Relaxed structures: Pm-3m TiIr3(110) on Pnma BaCu2S2(100)

2 cells of TiIr3(110) on 1 of BaCu2S2(100), with [001] along [010]; the film is strained by +4.2% and −5.0% in the plane and −0.4% along its normal. The learned potential PET-MAD placed the film on the substrate, for up to three pairs of terminations. DFT then relaxed up to 6 Å on each side of the interface, with the rest of the substrate held and the rest of the film rigid, and the same atoms of each slab alone.

The interface (10 Ba, 20 Cu, 30 Ir, 20 S and 10 Ti atoms), relaxed in r2SCAN+rVV10:
90
Lattice="4.003 0 0 0 10.3203 0 0 0 50.4" pbc="T T F"
S 2.999 4.749 7.469
Ba 0.996 6.804 8.167
Ba 3.003 1.928 8.491
S 0.999 9.922 9.028
Cu 2.989 4.747 9.785
Cu 3.001 9.119 9.931
S 1.002 3.42 10.467
S 3.002 6.901 10.74
Cu 1.001 1.106 11.076
Cu 0.989 5.642 11.347
S 3.002 0.397 12.008
Ba 1 8.5 12.751
Ba 3.002 3.335 12.947
S 1.001 5.578 13.709
Cu 3.002 0.453 14.4
Cu 3.002 6.324 14.641
S 1.001 1.728 14.976
S 3.002 8.592 15.332
Cu 1.001 3.996 15.666
Cu 1.001 9.867 15.907
S 3.002 4.742 16.598
Ba 1.001 6.986 17.361
Ba 3.002 1.825 17.541
S 1.001 9.902 18.303
Cu 3.002 4.707 18.994
Cu 3.002 9.156 19.236
S 1.001 3.432 19.57
S 3.002 6.888 19.926
Cu 1.001 1.164 20.26
Cu 1.001 5.613 20.501
S 3.002 0.418 21.193
Ba 1.001 8.495 21.955
Ba 3.002 3.335 22.135
S 1.001 5.578 22.898
Cu 3.002 0.453 23.589
Cu 3.002 6.324 23.83
S 1.001 1.728 24.164
S 3.002 8.592 24.52
Cu 1.002 3.96 24.89
Cu 1 9.882 25.103
S 3.004 4.706 25.794
Ba 0.985 6.965 26.415
Ba 3.004 1.801 26.73
S 0.988 9.878 27.532
Cu 3.074 4.51 28.599
Cu 2.989 9.419 28.659
S 1.06 3.173 28.803
S 2.952 6.977 28.763
Cu 0.916 0.838 29.563
Cu 0.924 6.105 29.707
Ti 2.835 2.665 30.907
Ir 2.905 0.047 31.039
Ir 2.905 5.209 31.128
Ti 2.899 7.838 31.057
Ir 0.888 1.336 32.135
Ir 0.896 3.931 32.326
Ir 0.897 6.485 32.272
Ir 0.901 9.091 32.266
Ir 2.897 2.595 33.564
Ir 2.896 7.774 33.646
Ti 2.892 0.029 33.702
Ti 2.892 5.18 33.709
Ir 0.894 1.312 34.951
Ir 0.893 3.887 34.966
Ir 0.894 6.476 34.988
Ir 0.894 9.058 34.968
Ir 2.895 0.022 36.326
Ti 2.895 2.602 36.327
Ir 2.895 5.182 36.326
Ti 2.895 7.762 36.327
Ir 0.893 1.311 37.681
Ir 0.893 3.893 37.677
Ir 0.893 6.471 37.681
Ir 0.893 9.053 37.677
Ti 2.896 0.023 39.032
Ir 2.896 2.603 39.013
Ti 2.896 5.183 39.032
Ir 2.896 7.763 39.013
Ir 0.889 1.316 40.371
Ir 0.895 3.89 40.375
Ir 0.889 6.477 40.371
Ir 0.895 9.05 40.375
Ir 2.896 0.027 41.725
Ti 2.9 2.608 41.706
Ir 2.896 5.187 41.725
Ti 2.9 7.768 41.706
Ir 0.898 1.337 42.974
Ir 0.892 3.877 42.977
Ir 0.898 6.497 42.974
Ir 0.892 9.037 42.977

The slab of Pnma BaCu2S2(100) alone (10 Ba, 20 Cu and 20 S atoms), relaxed in r2SCAN+rVV10:
50
Lattice="4.003 0 0 0 10.3203 0 0 0 35.84" pbc="T T F"
S 2.999 4.749 6.896
Ba 0.996 6.804 7.594
Ba 3.003 1.928 7.918
S 0.999 9.922 8.454
Cu 2.989 4.747 9.212
Cu 3.001 9.119 9.358
S 1.002 3.42 9.894
S 3.002 6.901 10.167
Cu 1.001 1.106 10.503
Cu 0.989 5.642 10.774
S 3.002 0.397 11.435
Ba 1 8.5 12.177
Ba 3.002 3.335 12.373
S 1.001 5.578 13.136
Cu 3.002 0.453 13.827
Cu 3.002 6.324 14.068
S 1.001 1.728 14.402
S 3.002 8.592 14.758
Cu 1.001 3.996 15.093
Cu 1.001 9.867 15.334
S 3.002 4.742 16.025
Ba 1.001 6.986 16.787
Ba 3.002 1.825 16.968
S 1.001 9.902 17.73
Cu 3.002 4.707 18.421
Cu 3.002 9.156 18.662
S 1.001 3.432 18.997
S 3.002 6.888 19.353
Cu 1.001 1.164 19.687
Cu 1.001 5.613 19.928
S 3.002 0.418 20.619
Ba 1.001 8.495 21.382
Ba 3.002 3.335 21.562
S 1.001 5.578 22.324
Cu 3.002 0.453 23.015
Cu 3.002 6.324 23.257
S 1.001 1.728 23.591
S 3.002 8.592 23.947
Cu 1 3.975 24.23
Cu 1 9.825 24.502
S 3.002 4.739 25.076
Ba 1 6.845 25.999
Ba 3.002 1.935 26.113
S 0.999 9.821 27.132
Cu 3.001 8.997 27.794
S 1.001 3.4 28.348
Cu 1.001 1.242 28.428
Cu 3.003 4.49 28.37
S 3.002 6.847 28.633
Cu 1.001 5.953 28.975

The strained slab of Pm-3m TiIr3(110) alone (30 Ir and 10 Ti atoms), relaxed in r2SCAN+rVV10:
40
Lattice="4.003 0 0 0 10.3203 0 0 0 25.6" pbc="T T F"
Ir 2.88 0.04 6.88
Ti 2.88 2.62 6.871
Ir 2.88 5.2 6.88
Ti 2.88 7.78 6.871
Ir 0.879 1.319 7.994
Ir 0.879 3.92 7.993
Ir 0.879 6.479 7.994
Ir 0.879 9.081 7.993
Ir 2.88 2.62 9.38
Ir 2.88 7.78 9.38
Ti 2.88 0.04 9.454
Ti 2.88 5.2 9.454
Ir 0.879 1.331 10.75
Ir 0.879 3.908 10.75
Ir 0.879 6.491 10.75
Ir 0.879 9.068 10.75
Ir 2.88 0.039 12.1
Ti 2.88 2.619 12.1
Ir 2.88 5.2 12.1
Ti 2.88 7.779 12.1
Ir 0.878 1.329 13.454
Ir 0.878 3.91 13.451
Ir 0.878 6.489 13.454
Ir 0.878 9.071 13.451
Ti 2.881 0.04 14.805
Ir 2.881 2.62 14.787
Ti 2.881 5.201 14.805
Ir 2.881 7.781 14.787
Ir 0.875 1.334 16.144
Ir 0.88 3.907 16.149
Ir 0.875 6.494 16.144
Ir 0.88 9.067 16.149
Ir 2.881 0.044 17.499
Ti 2.885 2.625 17.48
Ir 2.881 5.205 17.499
Ti 2.885 7.785 17.48
Ir 0.883 1.355 18.748
Ir 0.883 6.515 18.748
Ir 0.877 3.895 18.75
Ir 0.877 9.055 18.75

The interface (10 Ba, 20 Cu, 30 Ir, 20 S and 10 Ti atoms), relaxed in r2SCAN+rVV10:
90
Lattice="4.003 0 0 0 10.3203 0 0 0 50.4" pbc="T T F"
S 2.999 4.749 7.469
Ba 0.996 6.804 8.166
Ba 3.003 1.928 8.49
S 0.999 9.922 9.027
Cu 2.989 4.747 9.784
Cu 3.001 9.119 9.931
S 1.002 3.42 10.466
S 3.002 6.901 10.74
Cu 1.001 1.106 11.076
Cu 0.989 5.642 11.346
S 3.002 0.397 12.007
Ba 1 8.5 12.75
Ba 3.002 3.335 12.946
S 1.001 5.578 13.708
Cu 3.002 0.453 14.399
Cu 3.002 6.324 14.641
S 1.001 1.728 14.975
S 3.002 8.592 15.331
Cu 1.001 3.996 15.665
Cu 1.001 9.867 15.906
S 3.002 4.742 16.598
Ba 1.001 6.986 17.36
Ba 3.002 1.825 17.54
S 1.001 9.902 18.302
Cu 3.002 4.707 18.994
Cu 3.002 9.156 19.235
S 1.001 3.432 19.569
S 3.002 6.888 19.925
Cu 1.001 1.164 20.259
Cu 1.001 5.613 20.501
S 3.002 0.418 21.192
Ba 1.001 8.495 21.954
Ba 3.002 3.335 22.134
S 1.001 5.578 22.897
Cu 3.002 0.453 23.588
Cu 3.002 6.324 23.829
S 1.001 1.728 24.163
S 3.002 8.592 24.519
Cu 1.005 3.96 24.868
Cu 1.018 9.871 25.134
S 3.002 4.728 25.716
Ba 0.947 6.947 26.461
Ba 3.046 1.82 26.722
S 1 9.931 27.633
S 2.832 7.015 28.85
Cu 3.007 9.387 28.759
S 1.419 3.235 28.886
Cu 3.465 4.283 28.971
Cu 0.736 0.978 29.675
Cu 0.743 6.272 29.839
Ir 2.47 2.638 30.989
Ir 2.681 7.837 31.032
Ir 2.75 0.1 31.128
Ir 2.668 5.247 31.206
Ti 0.659 1.353 32.405
Ir 0.643 3.933 32.429
Ir 0.685 9.094 32.38
Ti 0.639 6.506 32.483
Ir 2.664 0.05 33.748
Ir 2.678 2.625 33.72
Ir 2.664 7.796 33.728
Ir 2.641 5.205 33.782
Ir 0.662 1.348 35.099
Ti 0.656 3.918 35.094
Ir 0.655 6.518 35.117
Ti 0.659 9.093 35.081
Ir 2.66 0.059 36.439
Ir 2.66 2.637 36.442
Ir 2.66 5.219 36.439
Ir 2.66 7.797 36.442
Ti 0.659 1.347 37.793
Ir 0.659 3.928 37.793
Ti 0.659 6.508 37.793
Ir 0.659 9.088 37.793
Ir 2.66 0.059 39.144
Ir 2.66 2.636 39.141
Ir 2.66 5.219 39.144
Ir 2.66 7.796 39.141
Ir 0.658 1.348 40.487
Ti 0.657 3.929 40.467
Ir 0.658 6.508 40.487
Ti 0.657 9.089 40.467
Ir 2.659 0.052 41.89
Ir 2.661 2.643 41.889
Ir 2.659 5.212 41.89
Ir 2.661 7.803 41.889
Ti 0.66 1.352 43.022
Ir 0.659 3.927 43.041
Ti 0.66 6.512 43.022
Ir 0.659 9.087 43.041

The strained slab of Pm-3m TiIr3(110) alone (30 Ir and 10 Ti atoms), relaxed in r2SCAN+rVV10:
40
Lattice="4.003 0 0 0 10.3203 0 0 0 25.6" pbc="T T F"
Ir 2.659 0.243 6.861
Ir 2.659 2.761 6.862
Ir 2.659 5.403 6.862
Ir 2.659 7.921 6.862
Ir 0.658 4.082 8.117
Ir 0.658 9.242 8.117
Ti 0.658 1.502 8.151
Ti 0.658 6.662 8.151
Ir 2.659 0.208 9.448
Ir 2.659 2.795 9.448
Ir 2.659 5.368 9.448
Ir 2.659 7.955 9.448
Ir 0.658 1.502 10.819
Ti 0.658 4.082 10.832
Ir 0.657 6.662 10.819
Ti 0.658 9.242 10.832
Ir 2.659 0.212 12.148
Ir 2.659 5.372 12.148
Ir 2.659 2.79 12.151
Ir 2.659 7.95 12.151
Ti 0.658 1.501 13.502
Ir 0.658 4.081 13.502
Ti 0.658 6.661 13.502
Ir 0.658 9.242 13.502
Ir 2.659 2.79 14.85
Ir 2.659 7.95 14.85
Ir 2.659 0.212 14.853
Ir 2.659 5.373 14.853
Ir 0.657 1.501 16.196
Ti 0.656 4.083 16.175
Ir 0.657 6.661 16.196
Ti 0.656 9.243 16.175
Ir 2.658 0.205 17.599
Ir 2.66 2.797 17.598
Ir 2.658 5.365 17.599
Ir 2.66 7.957 17.598
Ti 0.659 1.505 18.731
Ir 0.658 4.08 18.75
Ti 0.659 6.665 18.731
Ir 0.658 9.24 18.75

The interface (10 Ba, 20 Cu, 30 Ir, 20 S and 10 Ti atoms), relaxed in r2SCAN+rVV10:
90
Lattice="4.003 0 0 0 10.3203 0 0 0 50.4" pbc="T T F"
Ba 2.999 3.756 7.395
S 1 5.883 7.866
Cu 3 6.907 8.246
Cu 3.002 0.653 8.803
S 0.999 1.858 8.873
S 3.005 8.803 9.435
Cu 0.998 4.135 9.778
Cu 1.003 9.844 10.019
S 3.001 4.71 10.733
Ba 0.999 7.029 11.316
Ba 3.001 1.825 11.713
S 1.001 9.932 12.407
Cu 3.002 4.707 13.062
Cu 3.002 9.156 13.304
S 1.001 3.432 13.638
S 3.002 6.888 13.994
Cu 1.001 1.164 14.328
Cu 1.001 5.613 14.569
S 3.002 0.418 15.261
Ba 1.001 8.495 16.023
Ba 3.002 3.335 16.203
S 1.001 5.578 16.966
Cu 3.002 0.453 17.657
Cu 3.002 6.324 17.898
S 1.001 1.728 18.232
S 3.002 8.592 18.588
Cu 1.001 3.996 18.922
Cu 1.001 9.867 19.164
S 3.002 4.742 19.855
Ba 1.001 6.986 20.617
Ba 3.002 1.825 20.797
S 1.001 9.902 21.56
Cu 3.002 4.707 22.251
Cu 3.002 9.156 22.492
S 1.001 3.432 22.826
S 3.002 6.888 23.182
Cu 1.001 1.164 23.517
Cu 1.001 5.613 23.758
S 3.003 0.374 24.296
Ba 1.002 8.743 25.477
Ba 3.004 2.936 25.812
S 1.003 5.416 25.993
Cu 3.004 6.308 26.474
S 1.003 0.959 27.486
S 3.005 8.058 28.084
Cu 3.005 0.094 28.366
Ba 1.003 5.826 28.949
S 3.005 3.549 29.166
Cu 1.004 1.009 29.738
Cu 1.004 8.836 29.657
Ir 3.006 2.214 31.01
Ir 3.006 9.954 31.041
Ir 3.005 4.782 31.134
Ir 3.006 7.454 31.073
Ir 1.004 0.933 32.311
Ir 1.004 6.098 32.356
Ti 1.004 8.676 32.419
Ti 1.004 3.519 32.47
Ir 3.006 2.225 33.705
Ir 3.006 7.396 33.695
Ir 3.006 9.975 33.709
Ir 3.006 4.812 33.751
Ti 1.004 0.935 35.099
Ir 1.004 3.515 35.072
Ti 1.004 6.103 35.083
Ir 1.004 8.681 35.072
Ir 3.005 2.23 36.414
Ir 3.006 4.808 36.417
Ir 3.005 7.39 36.414
Ir 3.006 9.968 36.417
Ir 1.005 0.939 37.768
Ti 1.004 3.518 37.768
Ir 1.005 6.099 37.768
Ti 1.004 8.679 37.768
Ir 3.006 2.23 39.119
Ir 3.005 4.807 39.116
Ir 3.006 7.39 39.119
Ir 3.005 9.968 39.116
Ti 1.003 0.94 40.441
Ti 1.003 6.1 40.441
Ir 1.004 3.519 40.462
Ir 1.004 8.679 40.462
Ir 3.004 2.223 41.865
Ir 3.007 4.814 41.864
Ir 3.004 7.383 41.865
Ir 3.007 9.975 41.864
Ir 1.005 0.938 43.015
Ti 1.006 3.523 42.997
Ir 1.005 6.098 43.015
Ti 1.006 8.683 42.997

The slab of Pnma BaCu2S2(100) alone (10 Ba, 20 Cu and 20 S atoms), relaxed in r2SCAN+rVV10:
50
Lattice="4.003 0 0 0 10.3203 0 0 0 35.84" pbc="T T F"
Ba 2.999 3.756 6.906
S 1 5.883 7.378
Cu 3 6.907 7.757
Cu 3.002 0.653 8.314
S 0.999 1.858 8.384
S 3.005 8.803 8.946
Cu 0.998 4.135 9.29
Cu 1.003 9.844 9.53
S 3.001 4.71 10.244
Ba 0.999 7.029 10.827
Ba 3.001 1.825 11.224
S 1.001 9.932 11.918
Cu 3.002 4.707 12.574
Cu 3.002 9.156 12.815
S 1.001 3.432 13.149
S 3.002 6.888 13.505
Cu 1.001 1.164 13.839
Cu 1.001 5.613 14.081
S 3.002 0.418 14.772
Ba 1.001 8.495 15.534
Ba 3.002 3.335 15.714
S 1.001 5.578 16.477
Cu 3.002 0.453 17.168
Cu 3.002 6.324 17.409
S 1.001 1.728 17.744
S 3.002 8.592 18.099
Cu 1.001 3.996 18.434
Cu 1.001 9.867 18.675
S 3.002 4.742 19.366
Ba 1.001 6.986 20.128
Ba 3.002 1.825 20.309
S 1.001 9.902 21.071
Cu 3.002 4.707 21.762
Cu 3.002 9.156 22.003
S 1.001 3.432 22.338
S 3.002 6.888 22.694
Cu 1.001 1.164 23.028
Cu 1.001 5.613 23.269
S 3.002 0.427 23.92
Ba 1.001 8.548 24.567
Ba 3.002 3.294 25.131
S 1 5.647 25.635
Cu 3.002 0.39 26.342
Cu 3.002 6.441 26.315
S 1.001 1.425 26.902
S 3.002 8.44 27.483
Cu 1.001 9.58 27.518
Cu 1 3.231 28.22
S 3.001 4.178 28.596
Ba 1 6.352 28.82
